Relaxed structures: Ge/In0.1875Al0.0625Ga0.75As on Ge(110)

Each layer is strained to the substrate's lattice, and an alloy is one quasirandom cell.

Bulk In0.1875Al0.0625Ga0.75As, strained in its (110) plane (1 Al, 16 As, 12 Ga and 3 In atoms), relaxed in r2SCAN+rVV10:
32
Lattice="7.9903 0 0 0 11.3 0 0 0 8.1844" pbc="T T T"
In 0.011 0 1.042
As 2.089 4.137 1.017
In 0.022 5.687 1.035
Al 3.973 5.67 1.039
As 2.08 9.772 1.03
As 5.907 9.795 1.022
Ga 3.979 11.27 1.043
As 5.9 4.227 1.128
As 3.993 1.375 3.085
Ga 2.028 2.832 3.101
Ga 5.958 2.834 3.113
As 3.977 7.051 3.078
Ga 2.028 8.489 3.099
Ga 5.954 8.488 3.102
As 7.987 1.485 3.168
As 0.008 7.161 3.159
As 5.986 4.339 5.025
As 2.016 4.254 5.113
Ga 0.023 5.693 5.096
Ga 3.981 5.689 5.099
As 2.011 9.881 5.099
As 5.98 9.903 5.114
Ga 0.015 11.288 5.097
Ga 3.982 11.288 5.104
As 0.091 1.403 7.062
Ga 2.037 2.825 7.123
In 5.963 2.846 7.133
As 7.989 7.134 7.066
Ga 2.03 8.482 7.122
Ga 5.958 8.485 7.126
As 3.912 1.294 7.158
As 3.994 7.025 7.151

A superlattice of the two layers (2 Al, 32 As, 24 Ga, 64 Ge and 6 In atoms), relaxed in r2SCAN:
128
Lattice="7.9903 0 0 0 11.3 0 0 0 32.3493" pbc="T T T"
Ge 1.995 4.271 0.927
Ge 5.992 9.916 0.927
Ge 0.015 0.005 1.016
Ge 3.977 0.006 1.002
Ge 5.992 4.36 1.047
Ge 0.02 5.717 1.023
Ge 3.972 5.716 1.01
Ge 1.995 9.884 0.959
Ge 3.992 1.507 2.952
Ge 7.989 1.51 2.958
Ge 1.997 2.924 2.968
Ge 5.99 2.926 3.009
Ge 0.008 7.174 2.986
Ge 3.983 7.171 2.98
Ge 1.997 8.58 3.013
Ge 5.99 8.574 2.972
Ge 3.997 0.1 4.964
Ge 7.985 0.1 4.964
Ge 1.997 4.324 4.979
Ge 5.99 4.32 5.012
Ge 3.995 5.736 4.968
Ge 7.987 5.735 4.968
Ge 1.996 9.995 4.997
Ge 5.991 9.98 4.977
Ge 3.995 1.505 6.972
Ge 7.987 1.508 6.965
Ge 1.997 2.918 6.984
Ge 5.99 2.918 7.007
Ge 0 7.156 6.962
Ge 3.993 7.153 6.967
Ge 1.997 8.571 6.987
Ge 5.99 8.569 6.98
Ge 0 0.092 8.957
Ge 3.994 0.093 8.973
Ge 1.996 4.331 8.987
Ge 5.992 4.334 8.998
Ge 0 5.745 8.958
Ge 3.993 5.747 8.972
Ge 1.996 9.979 8.99
Ge 5.993 9.979 8.986
Ge -0.001 1.497 10.954
Ge 3.995 1.514 10.968
Ge 1.992 2.919 10.993
Ge 5.997 2.919 10.995
Ge 0.001 7.147 10.955
Ge 3.994 7.166 10.965
Ge 1.992 8.568 10.993
Ge 5.998 8.568 10.992
Ge 0.001 0.096 12.954
Ge 3.995 0.1 12.958
Ge 2.011 4.347 12.994
Ge 5.98 4.35 12.985
Ge 0.001 5.751 12.958
Ge 3.995 5.763 12.959
Ge 2.008 9.992 12.991
Ge 5.983 9.991 12.995
Ge 7.989 1.519 14.925
Ge 2.034 2.855 14.948
Ge 5.958 2.857 14.927
Ge 0.001 7.172 14.932
Ge 2.039 8.509 14.945
Ge 3.998 1.403 15.016
Ge 3.995 7.047 15.029
Ge 5.953 8.507 14.953
In 7.989 0.005 17.001
As 5.916 4.089 17.037
In 0.002 5.637 16.995
Al 3.997 5.586 17.036
As 2.082 9.774 17.048
Ga 4.001 11.274 17.012
As 2.078 4.09 17.074
As 5.913 9.76 17.068
As 3.999 1.283 19.11
Ga 2.031 2.726 19.125
Ga 5.968 2.727 19.074
As 3.99 6.95 19.084
Ga 2.033 8.392 19.074
Ga 5.963 8.387 19.111
As 0.004 1.382 19.197
As 0.012 7.057 19.16
As 5.99 4.255 20.976
As 2.02 4.167 21.116
Ga 0.028 5.604 21.102
Ga 3.985 5.603 21.106
As 2.018 9.777 21.086
As 5.982 9.807 21.116
Ga 0.021 11.184 21.115
Ga 3.985 11.191 21.116
As 0.095 1.307 23.074
Ga 2.04 2.73 23.115
In 5.967 2.758 23.091
As 0 7.035 23.078
Ga 2.032 8.382 23.111
Ga 5.961 8.388 23.121
As 3.917 1.203 23.158
As 3.998 6.931 23.156
As 2.09 4.044 25.187
In 0.024 5.593 25.236
Al 3.976 5.571 25.219
As 2.077 9.68 25.195
As 5.908 9.702 25.192
In 0.01 11.212 25.245
Ga 3.978 11.173 25.22
As 5.902 4.129 25.28
As 3.99 1.278 27.257
Ga 2.031 2.74 27.261
Ga 5.951 2.74 27.265
As 3.974 6.951 27.255
Ga 2.028 8.395 27.258
Ga 5.948 8.392 27.26
As 7.987 1.402 27.371
As 0.005 7.072 27.361
As 5.983 4.235 29.177
As 2.005 4.154 29.264
Ga 0.014 5.586 29.288
Ga 3.977 5.59 29.281
As 2.002 9.781 29.254
As 5.981 9.804 29.26
Ga 0.011 11.187 29.288
Ga 3.977 11.19 29.276
As 0.082 1.285 31.292
As 3.909 1.3 31.275
Ga 1.992 2.801 31.319
In 5.995 2.824 31.343
As 3.994 7.031 31.279
As 7.987 7.016 31.293
Ga 1.992 8.455 31.325
Ga 5.994 8.459 31.316
